Relaxed structures: Fm-3m Au(111) on Fm-3m Li2Se(111)

9 cells of Au(111) on 4 of Li2Se(111), with [01-1] along [10-1]; the film is strained by −3.5% and −3.5% in the plane and +4.6% along its normal. The learned potential PET-MAD placed the film on the substrate, for up to three pairs of terminations. DFT then relaxed up to 6 Å on each side of the interface, with the rest of the substrate held and the rest of the film rigid, and the same atoms of each slab alone.

The interface (Au45Li48Se24), relaxed in r2SCAN+rVV10:
117
Lattice="8.4201 0 0 -4.2101 7.292 0 0 0 44.8" pbc="T T F"
Li 0.002 0.001 6.801
Li 4.212 0.001 6.801
Li -2.103 3.648 6.801
Li 2.107 3.648 6.801
Se 2.106 1.215 7.474
Se 6.316 1.215 7.474
Se 0.001 4.861 7.474
Se 4.211 4.861 7.474
Li 0.004 2.435 8.371
Li 4.214 2.435 8.371
Li -2.101 6.081 8.371
Li 2.109 6.081 8.371
Li 2.104 1.214 10.063
Li 6.314 1.214 10.063
Li -0.001 4.86 10.063
Li 4.209 4.86 10.063
Se -0.003 2.43 10.934
Se 4.207 2.43 10.934
Se -2.108 6.076 10.934
Se 2.102 6.076 10.934
Li 0 0 11.775
Li 4.21 0 11.775
Li -2.105 3.646 11.775
Li 2.105 3.646 11.775
Li 0 2.431 13.494
Li 4.21 2.431 13.494
Li -2.105 6.077 13.494
Li 2.105 6.077 13.494
Se 0 0 14.354
Se 4.21 0 14.354
Se -2.105 3.646 14.354
Se 2.105 3.646 14.354
Li 2.105 1.215 15.213
Li 6.315 1.215 15.213
Li 0 4.861 15.213
Li 4.21 4.861 15.213
Li 0 0 16.932
Li 4.21 0 16.932
Li -2.105 3.646 16.932
Li 2.105 3.646 16.932
Se 2.105 1.215 17.791
Se 6.315 1.215 17.791
Se 0 4.861 17.791
Se 4.21 4.861 17.791
Li 0 2.431 18.65
Li 4.21 2.431 18.65
Li -2.105 6.077 18.65
Li 2.105 6.077 18.65
Li 2.105 1.215 20.369
Li 6.315 1.215 20.369
Li 0 4.861 20.369
Li 4.21 4.861 20.369
Se -0.002 2.43 21.217
Se 4.207 2.427 21.229
Se -2.105 6.078 21.226
Se 2.1 6.077 21.229
Li 4.206 -0.001 22.075
Li 8.416 0.002 22.086
Li 2.099 3.644 22.091
Li 6.313 3.644 22.086
Li -0.005 2.428 23.808
Li 4.201 2.433 23.832
Li -2.117 6.07 23.823
Li 2.102 6.068 23.828
Se 2.093 3.641 24.671
Se 6.308 3.642 24.658
Se -0.011 7.288 24.698
Se 4.202 7.291 24.663
Li 2.07 1.217 25.516
Li 6.329 1.222 25.509
Li -0.015 4.837 25.497
Li 4.204 4.863 25.463
Au -0.056 7.187 27.654
Au -0.049 2.32 27.922
Au 5.559 2.325 27.934
Au -1.462 4.751 27.892
Au 1.356 4.753 27.919
Au -2.862 7.18 27.935
Au 2.755 7.178 27.924
Au 2.757 2.326 27.968
Au 4.157 4.753 28.095
Au 2.816 0.668 30.396
Au 5.602 0.671 30.396
Au -1.399 3.106 30.443
Au -0.006 5.55 30.376
Au -0.002 0.676 30.454
Au 1.4 3.109 30.46
Au 4.217 3.095 30.483
Au -2.793 5.537 30.473
Au 2.792 5.545 30.482
Au 1.499 1.436 32.922
Au 4.306 1.436 32.922
Au 7.113 1.436 32.922
Au 0.096 3.867 32.922
Au 2.903 3.867 32.922
Au 5.709 3.867 32.922
Au -1.307 6.297 32.922
Au 1.499 6.297 32.922
Au 4.306 6.297 32.922
Au 0.101 2.243 35.416
Au 2.908 2.243 35.416
Au 5.715 2.243 35.416
Au -1.302 4.674 35.416
Au 1.504 4.674 35.416
Au 4.311 4.674 35.416
Au -2.706 7.105 35.416
Au 0.101 7.105 35.416
Au 2.908 7.105 35.416
Au 0.101 0.625 37.973
Au 2.908 0.625 37.973
Au 5.714 0.625 37.973
Au -1.302 3.055 37.973
Au 1.504 3.055 37.973
Au 4.311 3.055 37.973
Au -2.706 5.486 37.973
Au 0.101 5.486 37.973
Au 2.908 5.486 37.973

The strained slab of Fm-3m Au(111) alone (Au45), relaxed in r2SCAN+rVV10:
45
Lattice="8.4201 0 0 -4.2101 7.292 0 0 0 24" pbc="T T F"
Au -0.096 2.344 7.021
Au 2.711 2.344 7.021
Au 5.518 2.344 7.021
Au -1.499 4.774 7.021
Au 1.308 4.774 7.021
Au 4.114 4.774 7.021
Au -2.903 7.205 7.021
Au -0.096 7.205 7.021
Au 2.711 7.205 7.021
Au -0.066 0.715 9.525
Au 2.741 0.715 9.525
Au 5.548 0.715 9.525
Au -1.469 3.146 9.525
Au 1.337 3.146 9.525
Au 4.144 3.146 9.525
Au -2.873 5.576 9.525
Au -0.066 5.577 9.525
Au 2.741 5.577 9.525
Au 1.386 1.508 12.005
Au 4.193 1.508 12.005
Au 7 1.508 12.005
Au -0.017 3.939 12.005
Au 2.79 3.939 12.005
Au 5.597 3.939 12.005
Au -1.42 6.37 12.005
Au 1.387 6.37 12.005
Au 4.193 6.37 12.005
Au -0.012 2.316 14.5
Au 2.795 2.316 14.5
Au 5.602 2.316 14.5
Au -1.415 4.747 14.5
Au 1.392 4.747 14.5
Au 4.198 4.747 14.5
Au -2.818 7.177 14.5
Au -0.012 7.177 14.5
Au 2.795 7.177 14.5
Au -0.012 0.697 17.057
Au 2.795 0.697 17.057
Au 5.602 0.697 17.057
Au -1.415 3.128 17.057
Au 1.392 3.128 17.057
Au 4.198 3.128 17.057
Au -2.819 5.559 17.057
Au -0.012 5.559 17.057
Au 2.795 5.559 17.057
